Relaxed point defects in Tl4SnTe3 (I4/mcm)

Each is one defect in a periodic cell, named by the atoms that it adds and removes. Nearby atoms may have rearranged, and its site needn't be the most stable one. Unless it was free, the lattice is the bulk crystal's, which may come from another functional.

One Te vacancy (Sn8Te23Tl32, charge +2), relaxed in r2SCAN+rVV10:
63
Lattice="-8.8232 -8.8232 0 8.8232 -8.8232 0 0 0 13.0418" pbc="T T T"
Te -1.364 -11.714 0.033
Te -5.727 -10.406 0.019
Te 3.026 -10.329 0.044
Te -2.94 -7.393 0.042
Te 1.498 -5.807 0.005
Sn 4.292 -4.373 0.127
Tl -1.333 -14.422 2.045
Tl -5.678 -7.527 2.037
Tl 1.244 -11.828 2.142
Tl 5.6 -10.242 2.085
Tl -3.136 -10.149 2.112
Tl 3.056 -7.619 2.066
Tl -1.306 -5.628 2.059
Tl 1.29 -3.098 2.089
Te 4.415 -4.457 3.129
Te -0.023 -8.767 3.283
Te -4.392 -4.429 3.391
Tl 1.363 -14.386 4.439
Tl -1.309 -11.926 4.414
Tl -5.619 -10.232 4.427
Tl 3.147 -10.145 4.426
Tl -3.086 -7.595 4.435
Tl 1.293 -5.629 4.447
Tl 5.671 -7.526 4.469
Tl -1.28 -3.084 4.451
Sn -4.285 -4.375 6.422
Te -1.413 -14.741 6.547
Te 1.354 -11.707 6.475
Te 5.722 -10.41 6.51
Te -2.986 -10.279 6.464
Sn 0.003 -8.875 6.459
Te -6.024 -7.482 6.536
Te 2.981 -7.342 6.467
Te -1.506 -5.812 6.509
Te 1.469 -2.932 6.546
Sn 4.382 -4.461 6.683
Sn -8.692 -8.723 6.76
Tl 1.335 -14.408 8.647
Tl -1.294 -11.937 8.559
Tl -5.603 -10.137 8.612
Tl 3.05 -10.072 8.565
Tl 5.677 -7.59 8.605
Tl -3.128 -7.516 8.625
Tl 1.236 -5.743 8.617
Tl -1.255 -3.121 8.583
Te 4.428 -4.514 9.661
Te 0.019 -17.573 9.761
Te -0.035 -8.74 9.803
Te -4.426 -4.486 9.879
Tl -1.332 -14.442 10.91
Tl 5.582 -10.195 10.918
Tl 1.355 -3.164 10.934
Tl 1.243 -11.877 10.957
Tl -3.089 -10.118 10.972
Tl -5.695 -7.58 10.96
Tl 3.137 -7.523 10.964
Tl -1.309 -5.645 10.975
Sn 8.619 -8.843 12.771
Sn 4.237 -13.262 12.906
Te 1.543 -14.567 13.018
Sn -0.111 -8.819 13.028
Te 5.997 -7.479 13.012
Te -1.295 -2.777 13.015

One Te vacancy (Sn8Te23Tl32, charge -2), relaxed in r2SCAN+rVV10:
63
Lattice="-8.8232 -8.8232 0 8.8232 -8.8232 0 0 0 13.0418" pbc="T T T"
Te -5.937 -10.222 0.021
Sn -8.681 -8.861 0.02
Te 5.647 -7.348 0.049
Te 1.475 -5.783 0.066
Sn -4.294 -4.349 0.147
Sn 4.284 -4.651 0.273
Tl 1.867 -11.646 1.52
Tl 2.674 -8.256 1.657
Tl -1.227 -14.486 2.039
Tl -3.098 -10.252 2.034
Tl -5.605 -7.46 2.029
Tl -1.415 -5.561 2.042
Tl 1.243 -3.084 2.115
Tl 5.803 -10.023 2.164
Te -0.007 -17.61 3.125
Te 4.448 -13.168 3.202
Te 4.367 -4.44 3.241
Te -0.127 -8.816 3.431
Tl -1.112 -11.935 4.32
Tl 1.305 -5.779 4.309
Tl 1.354 -14.278 4.369
Tl -5.65 -10.132 4.388
Tl -3.157 -7.607 4.417
Tl 5.499 -7.442 4.411
Tl 3.107 -10.152 4.464
Tl -1.148 -3.031 4.536
Sn -0.092 -8.905 6.41
Te -1.425 -14.782 6.531
Te 5.727 -10.355 6.502
Te -2.889 -10.31 6.469
Te -5.971 -7.372 6.476
Te -1.592 -5.797 6.498
Te 1.572 -2.996 6.532
Sn 0.056 -17.457 6.563
Te 1.345 -11.693 6.587
Te 2.95 -7.272 6.553
Sn -4.295 -4.343 6.607
Sn 4.345 -4.439 6.716
Tl -5.747 -9.938 8.608
Tl 2.997 -9.931 8.557
Tl -3.057 -7.649 8.613
Tl 1.068 -5.744 8.553
Tl 1.275 -14.503 8.706
Tl -1.231 -11.947 8.725
Tl 5.783 -7.682 8.717
Tl -1.214 -2.888 8.7
Te 0.042 -17.579 9.684
Te -4.34 -4.472 9.66
Te 4.361 -4.486 9.726
Te -0.065 -8.799 9.851
Tl 3.06 -7.396 10.891
Tl -3.21 -10.283 11.009
Tl -1.362 -5.648 10.987
Tl 1.407 -3.253 10.962
Tl -1.302 -14.532 11.063
Tl -5.495 -7.415 11.054
Tl 1.792 -11.957 11.183
Tl 5.025 -10.282 11.336
Sn 0.003 -8.986 12.802
Te 1.389 -14.712 13.01
Te -1.245 -11.722 13.01
Te -2.807 -7.572 13.04
Te -1.469 -2.832 13.003

One Te vacancy (Sn8Te23Tl32, charge +1, atomic moments summing to 0.4 μB), loosely relaxed in r2SCAN+rVV10:
63
Lattice="-8.8232 -8.8232 0 8.8232 -8.8232 0 0 0 13.0418" pbc="T T T"
Te -1.396 -11.724 0.029
Te -5.738 -10.379 0.024
Te -2.908 -7.405 0.031
Te 1.498 -5.831 0.011
Te 3.05 -10.361 0.057
Sn 4.31 -4.375 0.13
Tl -5.714 -7.553 2.025
Tl -1.319 -14.471 2.054
Tl 1.23 -11.849 2.132
Tl 5.651 -10.219 2.102
Tl -3.135 -10.147 2.126
Tl 3.082 -7.615 2.073
Tl -1.318 -5.631 2.087
Tl 1.256 -3.062 2.077
Te 4.409 -4.434 3.134
Te -0.015 -8.81 3.31
Te -4.39 -4.41 3.389
Tl 1.355 -14.426 4.426
Tl -1.301 -11.953 4.418
Tl -5.679 -10.19 4.411
Tl 3.152 -10.144 4.416
Tl -3.112 -7.59 4.429
Tl 1.295 -5.644 4.409
Tl 5.686 -7.543 4.483
Tl -1.248 -3.046 4.456
Sn 0.016 -8.868 6.422
Sn -4.297 -4.373 6.416
Te 1.384 -11.716 6.482
Te 5.74 -10.386 6.511
Te -3.003 -10.305 6.455
Te -5.959 -7.438 6.545
Te 2.945 -7.352 6.476
Te -1.508 -5.828 6.5
Te 1.493 -2.965 6.528
Te -1.398 -14.738 6.551
Sn -8.67 -8.702 6.647
Sn 4.36 -4.43 6.677
Tl 1.313 -14.477 8.648
Tl -1.302 -11.966 8.565
Tl -5.66 -10.105 8.608
Tl 3.062 -10.062 8.583
Tl 5.71 -7.595 8.594
Tl -3.137 -7.509 8.634
Tl 1.238 -5.733 8.629
Tl -1.215 -3.073 8.561
Te 4.415 -4.499 9.654
Te 0.009 -17.58 9.767
Te -0.031 -8.75 9.831
Te -4.42 -4.472 9.886
Tl -1.304 -14.506 10.916
Tl 5.648 -10.158 10.917
Tl 1.25 -11.9 10.953
Tl -3.106 -10.112 10.953
Tl -5.732 -7.597 10.969
Tl 3.16 -7.518 10.959
Tl -1.318 -5.613 10.962
Tl 1.321 -3.115 10.959
Sn 4.252 -13.249 12.897
Sn 8.617 -8.834 12.916
Te 1.526 -14.577 13.009
Sn -0.114 -8.8 13.001
Te 5.938 -7.444 13.008
Te -1.329 -2.819 13.026

One Te vacancy (Sn8Te23Tl32, charge -1, atomic moments summing to 0.4 μB), relaxed in r2SCAN+rVV10:
63
Lattice="-8.8232 -8.8232 0 8.8232 -8.8232 0 0 0 13.0418" pbc="T T T"
Te -5.949 -10.202 0.012
Sn -8.715 -8.846 0.008
Te -2.733 -7.516 0.004
Te 5.674 -7.355 0.036
Te 1.492 -5.775 0.036
Sn 4.458 -13.162 0.156
Sn 4.292 -4.655 0.269
Tl 1.725 -11.696 1.63
Tl 2.679 -8.223 1.673
Tl -1.227 -14.511 2.05
Tl -5.624 -7.51 2.044
Tl -3.112 -10.243 2.066
Tl -1.355 -5.563 2.079
Tl 1.252 -3.085 2.114
Tl 5.822 -10.026 2.163
Te 0.016 -17.603 3.123
Te 4.455 -13.183 3.181
Te 4.355 -4.459 3.24
Te -0.116 -8.84 3.425
Tl -1.124 -11.961 4.328
Tl 1.317 -5.75 4.34
Tl 1.373 -14.275 4.365
Tl -5.645 -10.141 4.404
Tl -3.149 -7.587 4.423
Tl 5.529 -7.441 4.407
Tl 3.147 -10.181 4.471
Tl -1.168 -3.028 4.526
Sn -0.092 -8.905 6.39
Sn 0.074 -17.449 6.549
Te -1.438 -14.771 6.536
Te 5.735 -10.35 6.514
Te -2.882 -10.322 6.456
Te -5.968 -7.359 6.469
Te 2.962 -7.293 6.543
Te -1.571 -5.797 6.518
Te 1.544 -2.979 6.525
Te 1.332 -11.682 6.578
Sn -4.274 -4.359 6.644
Sn 4.347 -4.451 6.711
Tl -5.748 -9.946 8.584
Tl 3.003 -9.931 8.559
Tl -3.046 -7.675 8.609
Tl 1.098 -5.737 8.554
Tl 1.289 -14.48 8.688
Tl -1.252 -11.939 8.727
Tl 5.808 -7.695 8.716
Tl -1.211 -2.881 8.712
Te 0.071 -17.563 9.686
Te -4.361 -4.465 9.666
Te 4.353 -4.489 9.717
Te -0.064 -8.804 9.849
Tl 3.108 -7.377 10.877
Tl -1.373 -5.618 10.933
Tl -1.3 -14.528 11.035
Tl -3.256 -10.285 11.017
Tl -5.487 -7.417 11.03
Tl 1.402 -3.235 10.955
Tl 1.71 -11.938 11.168
Tl 5.041 -10.286 11.328
Sn -0.047 -8.985 12.801
Te 1.409 -14.719 13.009
Te -1.274 -11.72 13.018
Te -1.489 -2.874 12.998

One Tl vacancy (Sn8Te24Tl31, charge -1), relaxed in r2SCAN+rVV10:
63
Lattice="-8.8232 -8.8232 0 8.8232 -8.8232 0 0 0 13.0418" pbc="T T T"
Te 1.469 -14.683 0.017
Te -1.507 -11.869 0.022
Te 5.98 -7.443 0.032
Te -3.099 -7.241 0.024
Sn 4.154 -13.337 0.214
Te 2.834 -10.282 0.182
Sn 0.185 -8.874 0.253
Tl -1.263 -14.349 2.087
Tl 5.681 -10.208 2.128
Tl -3.155 -10.124 2.069
Tl -5.782 -7.664 2.08
Tl 3.228 -7.431 2.071
Tl -1.337 -5.616 2.058
Tl 1.273 -3.094 2.068
Te 4.301 -13.3 3.154
Te 0.047 -8.759 3.188
Te -4.376 -13.157 3.347
Te -0.028 -0.047 3.369
Tl 2.919 -10.315 4.077
Tl -0.996 -11.724 4.263
Tl 1.283 -14.39 4.363
Tl -5.671 -10.142 4.445
Tl -3.055 -7.603 4.434
Tl 5.695 -7.632 4.424
Tl -1.257 -3.125 4.434
Tl 1.309 -5.629 4.462
Sn -4.202 -13.187 6.323
Te -2.999 -10.389 6.449
Sn -0.099 -0.108 6.427
Te -1.535 -14.629 6.49
Te 1.421 -11.698 6.523
Te 5.939 -10.206 6.48
Te 2.89 -7.438 6.514
Te -5.774 -7.248 6.469
Te -1.495 -5.828 6.543
Te 1.331 -2.842 6.522
Sn -4.406 -4.514 6.635
Sn 0.171 -8.782 6.695
Tl 1.254 -14.577 8.598
Tl -1.253 -11.951 8.595
Tl -5.655 -10.093 8.576
Tl 3.187 -10.11 8.563
Tl -3.177 -7.528 8.585
Tl 5.7 -7.521 8.637
Tl 1.388 -5.619 8.61
Tl -1.382 -3.177 8.648
Te -4.481 -4.492 9.624
Te 0.079 -8.761 9.664
Te -4.376 -13.221 9.861
Te 8.783 -8.812 9.905
Tl -1.247 -14.535 10.935
Tl 1.308 -11.958 11.038
Tl -2.956 -9.967 11.003
Tl -5.713 -7.573 10.986
Tl 3.143 -7.591 11.002
Tl -1.248 -5.8 10.957
Tl 1.245 -3.111 10.952
Tl 5.535 -10.167 11.061
Sn -4.308 -13.106 12.848
Te -5.734 -10.409 13.014
Sn 8.668 -8.863 12.961
Te 1.346 -5.967 13.029
Te -1.376 -2.884 13.035

One Sn vacancy (Sn7Te24Tl32, charge -2), relaxed in r2SCAN+rVV10:
63
Lattice="-8.8232 -8.8232 0 8.8232 -8.8232 0 0 0 13.0418" pbc="T T T"
Te -1.434 -11.765 0.02
Te -5.752 -10.308 0.01
Te -2.951 -7.338 0.001
Sn 4.403 -4.412 0.006
Te -1.489 -3.014 0.021
Tl -1.133 -14.734 1.992
Tl 5.827 -9.981 2.022
Tl -5.881 -7.674 2.021
Tl 1.155 -2.899 2.026
Tl 1.277 -11.954 2.083
Tl -3.147 -10.126 2.073
Tl 3.058 -7.587 2.062
Tl -1.272 -5.658 2.075
Te -4.417 -13.217 3.267
Te 4.415 -13.214 3.271
Te -0.005 -8.853 3.276
Te -0.009 -0.034 3.318
Tl 1.316 -14.477 4.445
Tl -1.294 -11.998 4.357
Tl -5.657 -10.154 4.412
Tl 3.203 -10.159 4.376
Tl -3.16 -7.557 4.384
Tl 5.639 -7.494 4.418
Tl 1.316 -5.572 4.407
Tl -1.304 -3.102 4.409
Te -1.454 -14.721 6.526
Sn -4.409 -13.232 6.53
Sn 4.407 -13.236 6.518
Te 1.468 -11.739 6.512
Te -2.933 -10.33 6.505
Te 5.854 -10.289 6.512
Sn -8.822 -8.822 6.518
Sn 0.002 -8.816 6.517
Te -5.861 -7.352 6.526
Te 2.913 -7.324 6.534
Te -1.473 -5.903 6.525
Te 1.449 -2.924 6.516
Tl 1.302 -14.544 8.631
Tl -1.312 -12.063 8.629
Tl -5.645 -10.152 8.624
Tl 5.659 -7.504 8.626
Tl -1.321 -3.167 8.592
Tl 3.148 -10.084 8.654
Tl -3.205 -7.49 8.66
Tl 1.287 -5.642 8.684
Te -0.002 -17.605 9.722
Te 0.005 -8.791 9.757
Te -4.417 -4.434 9.774
Te 4.416 -4.432 9.759
Tl -1.164 -14.738 11.009
Tl 1.273 -11.989 10.964
Tl -3.062 -10.059 10.977
Tl 5.875 -9.979 11.023
Tl -5.827 -7.664 11.016
Tl 3.143 -7.516 10.963
Tl -1.285 -5.684 10.957
Tl 1.125 -2.905 11.047
Te 1.487 -14.63 13.019
Sn 4.406 -13.236 13.04
Te 2.95 -10.307 13.039
Sn -0.002 -8.823 13.04
Te 5.746 -7.335 13.025
Te 1.435 -5.875 13.018

One interstitial Te atom (Sn8Te25Tl32, charge -2), loosely relaxed in r2SCAN+rVV10:
65
Lattice="-8.8232 -8.8232 0 8.8232 -8.8232 0 0 0 13.0418" pbc="T T T"
Te -2.667 -7.506 0.03
Sn -0.014 -8.849 0.093
Te -6.213 -8.062 0.128
Te 5.874 -7.495 0.093
Te 1.423 -5.797 0.054
Sn -4.49 -4.521 0.121
Te 1.225 -14.279 0.164
Sn 4.299 -4.844 0.179
Tl 1.008 -2.59 1.641
Tl -3.159 -10.219 1.945
Tl 5.747 -10.171 2.041
Tl -1.291 -14.534 2.124
Tl 3.038 -7.77 2.071
Tl -1.201 -5.652 2.147
Tl 1.33 -11.799 2.207
Tl -5.89 -7.318 3.083
Te 4.443 -13.194 3.206
Te 4.4 -4.503 3.166
Te 0.036 -8.757 3.292
Te 8.691 -8.725 3.428
Tl -5.738 -10.44 4.197
Tl 1.417 -5.415 4.248
Tl -1.347 -11.759 4.326
Tl -2.95 -7.784 4.35
Tl 5.596 -7.573 4.383
Tl -1.25 -3.048 4.371
Tl 3.354 -10.285 4.498
Tl 1.02 -14.223 4.663
Te -1.547 -5.795 6.396
Te -1.618 -14.672 6.525
Te 1.315 -11.582 6.537
Te -3.134 -10.368 6.478
Te 5.974 -10.215 6.545
Sn 8.782 -8.837 6.465
Te 2.836 -7.336 6.49
Te 1.389 -2.856 6.497
Sn 0.167 -8.732 6.558
Te -5.881 -7.251 6.606
Sn -4.339 -4.576 6.591
Sn 4.425 -4.439 6.601
Tl 1.079 -14.332 8.491
Tl -2.974 -7.649 8.483
Tl 3.195 -10.031 8.56
Tl -1.296 -3.258 8.575
Tl -1.427 -11.975 8.655
Tl -5.665 -10.265 8.674
Tl 5.633 -7.507 8.71
Tl 1.37 -5.552 8.732
Te 4.395 -4.487 9.596
Te -4.386 -4.419 9.651
Te -0.047 -17.592 9.805
Te 0.167 -8.726 9.752
Tl -5.713 -7.361 10.235
Tl 1.288 -11.869 10.887
Tl 5.679 -10.193 10.908
Tl -2.91 -9.991 10.914
Tl -1.248 -5.804 10.902
Tl -1.209 -14.663 11.094
Tl 3.116 -7.629 11.096
Tl 1.036 -2.926 11.118
Te -5.253 -10.82 12.805
Sn -0.074 -0.187 12.853
Te -1.28 -11.682 13.007
Te 3.117 -10.463 13.026
Te -1.784 -3.268 12.981

One interstitial Tl atom (Sn8Te24Tl33, charge +3), loosely relaxed in r2SCAN+rVV10:
65
Lattice="-8.8232 -8.8232 0 8.8232 -8.8232 0 0 0 13.0418" pbc="T T T"
Sn 4.27 -13.368 0.02
Tl -6.418 -7.995 1.732
Tl -1.417 -14.444 1.946
Tl 5.675 -10.078 1.947
Tl 1.217 -12.015 2.043
Tl -3.178 -10.033 1.958
Tl 3.174 -7.48 1.983
Tl -1.262 -5.712 1.996
Tl 1.239 -3.095 2.006
Te 0.117 -8.865 2.836
Te 4.324 -13.027 3.072
Te 4.396 -4.441 3.339
Te 8.681 -8.873 3.352
Tl -4.385 -7.052 3.789
Tl -1.39 -11.915 4.335
Tl 3.127 -10.083 4.337
Tl -1.344 -3.155 4.319
Tl 1.01 -14.538 4.422
Tl -5.65 -10.313 4.385
Tl 5.68 -7.569 4.394
Tl 1.309 -5.567 4.4
Tl -1.886 -8.186 4.932
Te 1.339 -11.665 6.432
Sn 4.486 -4.496 6.431
Sn -0.005 -0.125 6.359
Te -1.573 -14.639 6.513
Te -3.217 -10.495 6.531
Te 5.792 -10.33 6.452
Te -5.977 -7.381 6.463
Te 2.834 -7.416 6.492
Te 1.295 -2.894 6.473
Te -1.612 -5.64 6.573
Sn -4.355 -4.378 6.632
Sn 0.366 -8.956 6.811
Tl -3.211 -7.581 8.516
Tl 1.23 -14.496 8.577
Tl -1.305 -11.94 8.567
Tl 3.218 -10.185 8.589
Tl -5.808 -10.133 8.582
Tl 5.791 -7.688 8.619
Tl 1.216 -5.627 8.573
Tl -1.335 -3.03 8.632
Te 4.32 -13.32 9.646
Te -0.047 -8.752 9.636
Te -0.039 -17.589 9.756
Te 4.398 -4.439 9.824
Tl -1.354 -14.434 10.81
Tl 3.149 -7.457 10.812
Tl 1.234 -11.926 10.902
Tl -3.149 -10.081 10.884
Tl -5.685 -7.548 10.856
Tl -1.39 -5.687 10.887
Tl 1.243 -3.206 10.89
Tl 5.498 -10.275 10.988
Sn 8.556 -8.873 12.671
Te 1.483 -14.58 12.911
Sn -4.369 -13.169 12.855
Te -5.776 -10.428 12.923
Sn 0.117 -8.755 12.913
Te 5.901 -7.425 12.884
Te 1.373 -5.919 12.946
Te -1.54 -11.812 12.966
Te 2.808 -10.207 12.98
Te -3.137 -7.24 13.027
Te -1.352 -2.865 12.985

One interstitial Tl atom (Sn8Te24Tl33, charge +1), loosely relaxed in r2SCAN+rVV10:
65
Lattice="-8.8232 -8.8232 0 8.8232 -8.8232 0 0 0 13.0418" pbc="T T T"
Te -5.808 -10.365 0.07
Sn 0.036 -8.792 0.097
Sn 8.697 -8.73 0.136
Tl -5.026 -6.5 1.655
Tl 1.276 -11.991 1.991
Tl -3.087 -10.172 2.043
Tl 3.187 -7.582 1.992
Tl -1.351 -5.674 2.026
Tl -1.326 -14.441 2.093
Tl 5.554 -10.125 2.063
Tl 1.32 -3.297 2.109
Te 4.39 -4.606 2.941
Tl -6.202 -8.861 3.082
Te 0.049 -8.868 3.17
Te 8.482 -8.905 3.164
Te 4.344 -12.903 3.514
Tl 1.225 -14.522 4.4
Tl -3.024 -7.654 4.411
Tl 5.645 -7.634 4.45
Tl -1.276 -3.151 4.449
Tl -1.154 -11.812 4.454
Tl 3.01 -9.973 4.487
Tl 1.217 -5.821 4.451
Tl -5.154 -11.048 4.859
Sn 4.258 -13.268 6.43
Te -5.772 -7.318 6.398
Te -1.543 -14.644 6.499
Te 1.494 -11.864 6.528
Te -1.39 -5.976 6.537
Te 5.933 -10.23 6.556
Te -2.686 -10.088 6.601
Te 3.061 -7.259 6.589
Te 1.199 -2.874 6.601
Sn 4.537 -4.666 6.712
Sn -0.076 -0.148 6.655
Sn -0.021 -8.736 6.759
Tl -5.638 -10.123 8.531
Tl 1.348 -14.632 8.591
Tl -1.249 -12.062 8.599
Tl 3.159 -10.138 8.637
Tl 5.673 -7.538 8.628
Tl -3.277 -7.386 8.634
Tl 1.295 -5.574 8.614
Tl -1.44 -3.271 8.624
Te 4.382 -4.41 9.623
Te -8.752 -8.864 9.702
Te 0.08 -8.819 9.743
Te 4.332 -13.254 9.85
Tl -1.267 -14.632 10.834
Tl -2.994 -10.05 10.804
Tl 1.201 -12.027 10.913
Tl 5.856 -9.962 10.885
Tl 3.117 -7.508 10.907
Tl -1.152 -5.81 10.878
Tl -5.765 -7.699 11.05
Tl 1.211 -3.056 10.982
Sn 4.498 -12.975 12.704
Te 3.029 -10.423 12.926
Te -2.695 -7.608 12.907
Te 1.199 -14.827 12.95
Sn -4.366 -13.168 13.017
Te -1.555 -11.865 12.951
Te 5.913 -7.398 12.98
Te 1.339 -5.969 13.031
Te -1.579 -3.04 13.008

One interstitial Tl atom (Sn8Te24Tl33, charge +2, atomic moments summing to 0.7 μB), loosely relaxed in r2SCAN+rVV10:
65
Lattice="-8.8232 -8.8232 0 8.8232 -8.8232 0 0 0 13.0418" pbc="T T T"
Te -5.804 -10.347 0.092
Sn 0.034 -8.772 0.104
Sn 8.683 -8.744 0.112
Tl -5.071 -6.512 1.646
Tl 1.269 -11.954 2.003
Tl -3.071 -10.149 2.042
Tl 3.193 -7.558 1.984
Tl -1.345 -5.689 2.039
Tl -1.325 -14.459 2.088
Tl 5.556 -10.149 2.059
Tl 1.264 -3.285 2.073
Te 4.426 -4.57 2.969
Tl -6.198 -8.864 3.106
Te 8.509 -8.938 3.159
Te 0.05 -8.849 3.171
Te 4.372 -12.96 3.488
Tl 1.243 -14.479 4.406
Tl -1.18 -11.828 4.439
Tl -3.019 -7.653 4.436
Tl 3.008 -9.965 4.455
Tl 5.673 -7.647 4.453
Tl 1.241 -5.787 4.462
Tl -1.272 -3.167 4.464
Tl -5.165 -11.075 4.838
Sn 4.253 -13.28 6.431
Te -5.782 -7.317 6.411
Te -1.525 -14.665 6.504
Te 1.496 -11.847 6.497
Te -1.378 -5.977 6.546
Te 5.931 -10.236 6.55
Te -2.75 -10.125 6.596
Te 3.049 -7.278 6.591
Te 1.242 -2.872 6.591
Sn -0.023 -8.746 6.739
Sn 4.565 -4.68 6.735
Sn -0.079 -0.139 6.67
Tl 1.336 -14.62 8.594
Tl -1.229 -12.07 8.569
Tl -5.635 -10.123 8.563
Tl 3.137 -10.128 8.627
Tl 5.667 -7.551 8.626
Tl -3.284 -7.402 8.632
Tl 1.297 -5.579 8.605
Tl -1.449 -3.284 8.605
Te -8.761 -8.861 9.707
Te 0.055 -8.819 9.724
Te 4.4 -4.429 9.652
Te 4.342 -13.264 9.84
Tl -1.283 -14.624 10.838
Tl -2.986 -10.06 10.813
Tl 1.203 -12.011 10.921
Tl 5.84 -9.977 10.869
Tl 3.103 -7.501 10.904
Tl -1.164 -5.805 10.869
Tl -5.786 -7.684 11.049
Tl 1.222 -3.061 10.988
Sn 4.504 -12.962 12.698
Te 3.031 -10.407 12.94
Te -2.727 -7.595 12.916
Te 1.201 -14.809 12.978
Sn -4.354 -13.141 13.037
Te -1.533 -11.866 12.967
Te 5.91 -7.404 12.969
Te 1.352 -5.953 13.03
Te -1.559 -3.03 12.992

One interstitial Sn atom (Sn9Te24Tl32, charge +4), relaxed in r2SCAN+rVV10:
65
Lattice="-8.8232 -8.8232 0 8.8232 -8.8232 0 0 0 13.0418" pbc="T T T"
Te -5.933 -10.181 0.007
Te -2.8 -7.524 0.018
Te -1.507 -2.994 0.021
Sn -8.685 -8.764 0.144
Tl -3.522 -10.888 1.808
Tl -1.318 -14.532 2.025
Tl 1.198 -11.993 1.966
Tl 3.03 -7.695 2
Tl -5.565 -7.471 1.965
Tl 5.73 -10.021 2.066
Tl -1.379 -5.588 2.076
Tl 1.269 -3.15 2.075
Te 4.372 -13.047 3.014
Te -0.007 -17.608 3.121
Te 4.325 -4.5 3.347
Te 0.051 -8.957 3.373
Sn -2.73 -8.873 3.797
Tl 1.295 -14.573 4.433
Tl 3.162 -10.166 4.412
Tl -5.94 -9.978 4.374
Tl 5.701 -7.592 4.449
Tl 1.21 -5.713 4.361
Tl -1.207 -2.977 4.422
Tl -1.199 -12.162 4.461
Tl -3.729 -6.367 4.953
Sn 4.233 -4.387 6.348
Te -2.951 -10.232 6.355
Te -1.412 -14.763 6.517
Te 5.757 -10.36 6.525
Te 2.949 -7.318 6.509
Te 1.481 -3.004 6.463
Te 1.503 -11.799 6.598
Sn 0.111 -8.737 6.594
Te -6.054 -7.546 6.634
Te -1.233 -5.961 6.569
Sn -0.038 -17.581 6.703
Sn 4.271 -12.878 6.84
Tl -1.387 -12.043 8.571
Tl -5.721 -10.184 8.609
Tl -3.098 -7.563 8.571
Tl 5.562 -7.411 8.598
Tl -1.233 -3.179 8.575
Tl 1.203 -14.489 8.662
Tl 3.103 -10.003 8.694
Tl 1.353 -5.713 8.699
Te -8.752 -8.769 9.69
Te -4.388 -4.409 9.681
Te -0.058 -8.845 9.82
Te 4.345 -4.507 9.82
Tl 1.325 -11.991 10.933
Tl -3.188 -10.099 10.903
Tl 5.935 -9.925 10.911
Tl -5.647 -7.467 10.884
Tl -1.29 -5.746 10.915
Tl -1.297 -14.581 10.953
Tl 3.063 -7.662 11.004
Tl 1.204 -3.16 10.998
Sn 4.224 -4.675 12.788
Sn -0.141 -8.871 12.927
Te 1.309 -14.809 12.987
Sn 4.541 -13.087 12.98
Te -1.39 -11.72 12.957
Te 3.118 -10.463 13.01
Te 5.743 -7.306 13.023
Te 1.439 -5.842 13.032

One interstitial Sn atom (Sn9Te24Tl32, charge +2), relaxed in r2SCAN+rVV10:
65
Lattice="-8.8232 -8.8232 0 8.8232 -8.8232 0 0 0 13.0418" pbc="T T T"
Sn 4.338 -4.548 0.017
Te -5.958 -10.168 0.086
Sn -8.752 -8.759 0.099
Sn -4.955 -6.216 1.39
Tl 1.176 -11.854 2.023
Tl -3.081 -10.177 2.02
Tl 5.615 -10.054 2.028
Tl 3.024 -7.621 2.001
Tl -1.157 -5.779 1.995
Tl -1.313 -14.48 2.109
Tl 1.335 -3.22 2.102
Tl -6.143 -8.465 3.01
Te 4.345 -4.601 3.014
Te 8.533 -8.862 3.105
Te 0.026 -8.864 3.342
Te 4.368 -12.982 3.492
Tl -3.045 -7.596 4.35
Tl 1.287 -14.344 4.442
Tl -1.274 -11.91 4.43
Tl 5.62 -7.59 4.418
Tl -1.243 -3.133 4.37
Tl 3.101 -10.032 4.467
Tl 1.237 -5.733 4.498
Tl -5.297 -10.87 4.654
Sn -0.033 -8.888 6.425
Te -5.786 -7.299 6.418
Te -1.528 -14.66 6.479
Te 1.349 -11.692 6.503
Te 5.963 -10.248 6.506
Te -2.8 -10.12 6.517
Te -1.545 -5.849 6.521
Sn -4.338 -4.589 6.451
Te 3.043 -7.292 6.557
Te 1.274 -2.891 6.55
Sn -0.066 -0.105 6.583
Sn 4.505 -4.637 6.686
Tl 1.263 -14.541 8.491
Tl -5.693 -10.05 8.472
Tl -1.297 -11.959 8.596
Tl 3.187 -10.163 8.599
Tl 5.652 -7.544 8.551
Tl 1.28 -5.682 8.599
Tl -1.33 -3.175 8.618
Tl -3.1 -7.558 8.666
Te -8.723 -8.763 9.635
Te 4.349 -4.46 9.647
Te 0.053 -8.857 9.794
Te -4.41 -4.425 9.798
Tl -1.347 -14.583 10.813
Tl 1.227 -12.054 10.872
Tl -3.247 -10.216 10.904
Tl 5.99 -9.835 10.891
Tl -5.736 -7.56 10.907
Tl 3.149 -7.601 10.884
Tl -1.155 -5.756 10.856
Tl 1.313 -3.054 10.92
Sn 4.582 -12.845 12.591
Sn -0.03 -8.979 12.775
Te -1.413 -11.771 12.947
Te 3.049 -10.429 12.937
Te -2.682 -7.608 12.9
Te 1.244 -14.798 13.006
Te 5.798 -7.264 12.997
Te 1.469 -5.832 12.951
Te -1.55 -3.061 12.992
